Relaxed structures: ScOBr on PtTeS

In the stack, the two sheets are strained by up to about 3% to share a cell.

The stack (Br24O24Pt14S14Sc24Te14), relaxed in r2SCAN+rVV10:
114
Lattice="13.1367 0 0 3.5553 12.9223 0 0 0 25.8559" pbc="T T F"
Te 1.153 1.831 6.995
Te 7.723 1.832 6.994
Te 4.476 3.675 6.994
Te 11.045 3.675 6.993
Te 7.798 5.521 6.992
Te 14.368 5.52 6.991
Te 4.554 7.365 6.988
Te 11.121 7.368 6.989
Te 7.876 9.213 6.989
Te 14.445 9.216 6.989
Te 4.633 11.064 6.99
Te 11.199 11.061 6.991
Te 7.956 12.91 6.992
Te 14.522 12.907 6.994
Pt 6.566 0.003 8.447
Pt 13.133 0.003 8.448
Pt 6.641 3.695 8.449
Pt 13.21 3.695 8.45
Pt 3.397 5.541 8.447
Pt 9.964 5.542 8.444
Pt 6.719 7.386 8.443
Pt 13.288 7.388 8.439
Pt 3.475 9.233 8.438
Pt 10.042 9.233 8.443
Pt 6.799 11.08 8.442
Pt 13.365 11.079 8.445
Pt 3.319 1.849 8.451
Pt 9.888 1.849 8.45
S 2.332 7.406 9.649
S 2.175 0.007 9.661
S 8.745 0.014 9.669
S 5.497 1.857 9.666
S 12.065 1.86 9.672
S 2.248 3.707 9.671
S 8.818 3.709 9.663
S 5.568 5.553 9.665
S 12.141 5.56 9.655
S 8.889 7.397 9.656
S 5.658 9.249 9.651
S 12.213 9.239 9.65
S 8.981 11.091 9.66
S 15.541 11.082 9.653
Br 6.874 0.168 13.04
Br 1.699 1.254 13.047
Br 9.663 2.318 13.043
Br 4.483 3.404 13.04
Br 7.271 5.555 13.04
Br 10.057 7.71 13.047
Br 7.643 10.937 13.045
Br 12.445 4.468 13.051
Br 2.084 6.622 13.057
Br 4.86 8.78 13.053
Br 12.836 9.869 13.054
Br 15.613 12.025 13.055
Sc 0.311 0.171 15.033
Sc 8.269 1.247 15.029
Sc 3.091 2.324 15.03
Sc 11.052 3.4 15.031
Sc 5.874 4.477 15.029
Sc 13.832 5.552 15.034
Sc 8.657 6.631 15.03
Sc 3.478 7.708 15.035
Sc 11.438 8.785 15.033
Sc 6.261 9.862 15.032
Sc 14.22 10.939 15.035
Sc 9.042 12.015 15.03
O 4.289 0.708 15.655
O 12.25 1.786 15.658
O 7.072 2.862 15.655
O 1.894 3.938 15.658
O 9.854 5.016 15.656
O 4.677 6.092 15.656
O 12.635 7.169 15.656
O 7.459 8.247 15.656
O 15.418 9.323 15.656
O 10.239 10.4 15.656
O 5.063 11.477 15.656
O 13.022 12.554 15.657
O 6.878 0.169 16.243
O 1.702 1.247 16.245
O 9.66 2.324 16.244
O 4.484 3.4 16.243
O 12.441 4.477 16.246
O 7.265 5.554 16.243
O 2.087 6.63 16.248
O 10.047 7.708 16.245
O 4.87 8.785 16.247
O 12.829 9.862 16.247
O 7.652 10.938 16.244
O 15.612 12.016 16.247
Sc 10.858 0.709 16.863
Sc 5.68 1.785 16.862
Sc 13.64 2.862 16.863
Sc 8.463 3.939 16.863
Sc 3.285 5.015 16.863
Sc 11.245 6.092 16.863
Sc 6.068 7.17 16.863
Sc 14.026 8.246 16.863
Sc 8.85 9.323 16.863
Sc 3.672 10.401 16.863
Sc 11.631 11.477 16.863
Sc 6.454 12.554 16.863
Br 4.289 0.709 18.854
Br 12.25 1.785 18.854
Br 7.072 2.862 18.854
Br 1.894 3.939 18.854
Br 9.853 5.015 18.853
Br 4.676 6.093 18.853
Br 12.635 7.17 18.854
Br 7.459 8.246 18.854
Br 15.418 9.323 18.854
Br 10.24 10.4 18.854
Br 5.063 11.476 18.854
Br 13.022 12.554 18.853
